Relaxed structures from a DFT study of N on O's site in amorphous InGaZnO4 of low density (5.24 g/cm³)

They can include metastable forms and reference structures, such as a clean host or a free molecule. Learned potentials proposed many of the starting structures, and made any amorphous part.

A periodic cell (Ga24In24NO95Zn24, charge -1), relaxed in r2SCAN:
168
Lattice="13.4954 0 0 0 13.4954 0 0 0 13.4954" pbc="T T T"
O 9.976 9.55 0.034
Zn 11.761 1.695 0.104
O 9.786 1.55 0.197
O 4.713 11.081 0.179
Ga 6.016 7.743 0.298
In 8.924 13.165 0.306
O 4.518 0.97 0.353
O 1.979 12.579 0.422
O 13 0.211 0.645
O 12.804 10.364 0.577
Ga 0.734 5.945 0.704
O 2.523 6.298 0.68
O 2.005 9.576 0.669
Zn 8.503 2.786 0.834
O 6.072 5.938 0.765
O 0.636 4.113 0.975
Ga 11.08 10.517 1.077
O 10.622 12.27 1.065
Zn 2.179 2.922 1.204
Zn 8.91 8.337 1.201
Zn 3.05 11.079 1.222
In 5.819 12.489 1.176
O 4.642 8.026 1.527
Zn 0.391 9.105 1.543
O 3.784 3.707 1.715
In 4.214 5.732 1.815
O 13.394 7.111 1.84
Zn 1.081 0.024 1.9
O 7.831 12.433 1.9
O 11.882 2.075 2.126
O 10.228 7.508 2.323
Zn 13.128 3.495 2.442
In 11.672 13.459 2.38
In 4.49 1.894 2.475
Zn 11.657 6.362 2.625
O 2.107 1.484 2.656
O 8.828 3.17 2.661
O 8.474 9.369 2.937
O 11.223 10.224 2.949
O 6.053 10.81 2.899
O 5.059 13.472 2.877
O 11.497 4.493 2.978
Zn 4.816 9.252 2.998
O 6.058 3.113 3.113
O 3.393 10.752 3.204
Ga 7.875 11.076 3.155
O 13.324 12.525 3.211
Ga 10.499 2.686 3.267
O 10.148 0.772 3.525
O 0.408 9.517 3.489
Ga 10.113 8.854 3.572
O 4.392 5.818 3.823
Zn 0.557 7.488 3.88
Ga 12.761 10.882 3.852
Ga 7.61 2.811 3.995
O 2.331 7.843 4.238
In 4.83 11.946 4.246
O 0.379 3.551 4.26
O 12.514 6.562 4.532
Zn 2.169 9.814 4.472
O 8.944 11.771 4.505
In 1.848 2.227 4.608
Ga 8.959 0.1 4.741
O 3.902 2.555 4.731
In 5.201 4.229 4.777
O 5.076 8.592 4.873
In 12.133 4.432 5.031
O 7.681 1.336 5.084
O 10.529 3.078 5.092
O 10.352 8.41 5.31
O 7.207 3.998 5.415
In 3.773 7.024 5.433
O 6.359 11.146 5.618
O 12.227 11.074 5.59
Zn 10.415 11.593 5.9
Ga 6.225 9.364 6.018
O 4.409 12.995 6.015
N 2.11 10.694 6.202
O 2.109 1.062 6.305
Zn 4.244 1.403 6.26
In 11.909 7.305 6.408
O 9.902 13.466 6.387
O 4.66 5.376 6.497
Zn 10.495 1.855 6.622
Zn 2.5 12.551 6.713
O 7.59 8.364 6.766
Ga 9.341 8.818 6.792
O 12.032 5.246 6.949
O 0.007 8.441 6.958
O 12.289 2.261 7.133
In 0.151 10.658 7.121
In 7.327 2.95 7.164
O 2.996 7.697 7.282
O 9.643 10.529 7.353
In 5.711 11.946 7.442
O 5.437 2.081 7.608
In 3.369 9.793 7.693
In 0.595 1.336 7.765
O 1.027 3.48 7.832
O 5.495 9.681 7.772
Ga 12.731 3.885 7.946
O 10.504 7.849 7.869
O 0.838 12.709 7.927
O 8.954 2.038 8.023
Ga 1.331 7.776 8.033
Zn 8.811 13.472 8.051
Ga 5.107 5.306 8.26
O 3.803 11.884 8.413
O 6.971 13.112 8.514
O 6.826 4.554 8.557
Zn 6.762 8.102 8.562
O 12.392 10.919 8.789
Ga 10.581 10.807 8.935
Zn 1.877 4.656 9.041
O 1.683 9.378 8.991
O 0.817 6.345 9.05
O 5.413 6.908 9.161
O 3.798 4.508 9.266
O 9.991 12.508 9.273
In 5.663 1.155 9.438
O 8.355 7.206 9.524
O 13.377 1.098 9.714
O 12.178 3.829 9.693
Ga 10.109 7.82 9.663
Ga 7.798 5.454 9.899
In 0.108 12.458 9.908
Zn 8.894 2.412 10.053
O 9.198 4.327 10.244
O 9.938 9.574 10.232
Ga 3.665 12.121 10.243
Zn 10.892 5.05 10.34
Ga 12.154 2.146 10.53
O 11.453 6.852 10.518
O 10.459 1.44 10.691
O 7.242 1.633 10.683
O 5.198 13.036 10.746
Ga 1.862 9.695 10.818
O 2.278 13.175 10.793
In 0.09 6.797 10.925
O 3.591 10.38 10.9
Ga 10.453 13.097 10.946
Ga 3.616 3.797 11.001
O 1.785 4.107 10.978
Zn 5.16 6.607 11.02
O 4.382 2.122 11.058
O 6.89 10.511 11.216
Zn 7.051 12.451 11.22
O 0.664 10.956 11.284
O 6.967 5.794 11.492
O 12.147 12.705 11.483
O 1.622 8.052 11.624
O 9.1 12.21 11.885
In 8.704 9.977 11.982
Zn 5.195 10.143 12.047
O 4.52 4.968 12.082
O 12.524 2.787 12.222
O 4.871 8.083 12.291
In 5.974 1.613 12.427
Ga 0.656 3.646 12.397
O 0.008 5.565 12.526
In 2.882 0.561 12.56
Ga 6.232 4.796 12.836
O 1.804 2.253 12.968
In 0.029 11.978 13.01
O 6.945 13.37 13.042
O 6.952 3.212 13.345
In 3.031 8.095 13.32
O 7.562 8.532 13.402

A periodic cell (Ga24In24NO95Zn24, charge -1), relaxed in HSE06:
168
Lattice="13.4954 0 0 0 13.4954 0 0 0 13.4954" pbc="T T T"
O 9.972 9.548 0.035
Zn 11.759 1.711 0.097
O 9.781 1.549 0.204
O 4.718 11.108 0.194
O 4.513 0.99 0.33
Ga 6.016 7.731 0.302
In 8.933 13.169 0.31
O 1.951 12.565 0.444
O 12.981 0.205 0.637
O 12.792 10.366 0.555
Ga 0.75 5.933 0.699
O 2.536 6.298 0.698
O 2.025 9.558 0.69
Zn 8.502 2.804 0.825
O 6.055 5.924 0.759
O 0.64 4.11 0.977
Ga 11.075 10.513 1.078
O 10.61 12.261 1.089
Zn 2.183 2.92 1.211
Zn 8.911 8.323 1.197
Zn 3.054 11.073 1.232
In 5.838 12.491 1.181
O 4.658 8.02 1.537
Zn 0.387 9.117 1.528
O 3.787 3.703 1.722
In 4.22 5.722 1.824
O 13.401 7.104 1.822
Zn 1.059 0.02 1.915
O 7.84 12.415 1.883
O 11.877 2.078 2.12
O 10.211 7.481 2.331
Zn 13.132 3.488 2.448
In 11.662 13.469 2.368
In 4.5 1.901 2.466
Zn 11.665 6.361 2.612
O 2.095 1.484 2.668
O 8.827 3.171 2.66
O 8.48 9.366 2.932
O 11.226 10.187 2.94
O 6.063 10.823 2.906
O 5.052 13.479 2.854
O 11.506 4.493 2.973
Zn 4.835 9.255 3.008
O 6.048 3.118 3.121
Ga 7.885 11.071 3.145
O 3.411 10.757 3.226
O 13.288 12.522 3.205
Ga 10.499 2.692 3.262
O 10.161 0.778 3.524
O 0.409 9.528 3.477
Ga 10.105 8.829 3.571
O 4.363 5.802 3.827
Ga 12.746 10.875 3.845
Zn 0.556 7.498 3.857
Ga 7.604 2.811 3.989
In 4.84 11.964 4.235
O 0.382 3.541 4.269
O 2.32 7.844 4.268
O 12.518 6.567 4.534
Zn 2.167 9.818 4.477
O 8.942 11.774 4.494
In 1.858 2.233 4.61
Ga 8.962 0.1 4.721
O 3.9 2.567 4.745
In 5.195 4.234 4.779
O 5.096 8.564 4.872
O 7.675 1.318 5.034
In 12.143 4.443 5.013
O 10.554 3.086 5.081
O 10.345 8.387 5.309
O 7.193 3.983 5.417
In 3.771 7.028 5.432
O 6.328 11.144 5.616
O 12.22 11.07 5.581
Zn 10.406 11.595 5.901
Ga 6.209 9.367 6.023
O 4.385 12.995 5.999
N 2.08 10.691 6.22
O 2.089 1.075 6.303
Zn 4.243 1.406 6.27
In 11.912 7.295 6.409
O 9.892 13.47 6.372
O 4.676 5.397 6.489
Zn 10.49 1.859 6.608
Zn 2.481 12.552 6.716
O 7.587 8.393 6.778
Ga 9.347 8.8 6.793
O 12.047 5.237 6.927
O 13.474 8.438 7.005
In 0.131 10.658 7.112
O 12.279 2.241 7.152
In 7.314 2.985 7.183
O 2.978 7.707 7.271
O 9.669 10.505 7.35
In 5.676 11.945 7.425
O 5.448 2.087 7.613
In 3.345 9.798 7.691
In 0.587 1.338 7.768
O 1.006 3.474 7.846
O 5.461 9.691 7.755
Ga 12.713 3.871 7.937
O 10.499 7.819 7.866
O 0.82 12.719 7.93
O 8.934 2.053 8.009
Zn 8.799 13.476 8.033
Ga 1.329 7.781 8.05
Ga 5.103 5.331 8.255
O 3.792 11.883 8.416
O 6.949 13.119 8.439
O 6.824 4.58 8.56
Zn 6.77 8.099 8.56
O 12.386 10.931 8.781
Ga 10.578 10.808 8.938
O 1.705 9.366 9.016
Zn 1.857 4.652 9.056
O 0.827 6.364 9.091
O 3.789 4.535 9.243
O 5.415 6.922 9.163
O 9.963 12.497 9.277
In 5.704 1.146 9.426
O 8.369 7.204 9.53
O 13.382 1.09 9.715
O 12.153 3.818 9.679
Ga 10.119 7.817 9.664
Ga 7.804 5.461 9.909
In 0.095 12.458 9.897
Zn 8.907 2.411 10.053
O 9.944 9.569 10.234
Ga 3.682 12.137 10.247
O 9.194 4.331 10.26
Zn 10.898 5.043 10.369
Ga 12.163 2.143 10.523
O 11.457 6.854 10.536
O 10.474 1.433 10.687
O 7.282 1.566 10.683
O 5.229 13.032 10.717
Ga 1.872 9.715 10.833
O 2.318 13.195 10.823
In 0.086 6.83 10.945
O 3.593 10.405 10.92
Ga 10.447 13.094 10.939
O 4.469 2.158 11.003
Ga 3.649 3.796 10.961
O 1.814 4.054 10.973
Zn 5.165 6.621 11.023
O 6.907 10.522 11.259
O 0.684 10.993 11.28
Zn 7.064 12.463 11.251
O 6.967 5.799 11.494
O 12.139 12.688 11.466
O 1.599 8.085 11.656
O 9.114 12.212 11.904
In 8.716 9.977 11.986
O 4.526 4.97 12.057
Zn 5.195 10.152 12.063
O 12.538 2.79 12.209
O 4.86 8.086 12.308
In 5.978 1.609 12.409
Ga 0.68 3.627 12.388
O 0.057 5.56 12.51
In 2.86 0.531 12.61
Ga 6.224 4.794 12.824
O 1.799 2.23 12.986
In 0.008 11.984 13.003
O 6.95 13.39 13.066
O 6.953 3.212 13.315
In 3.034 8.085 13.337
O 7.564 8.503 13.398
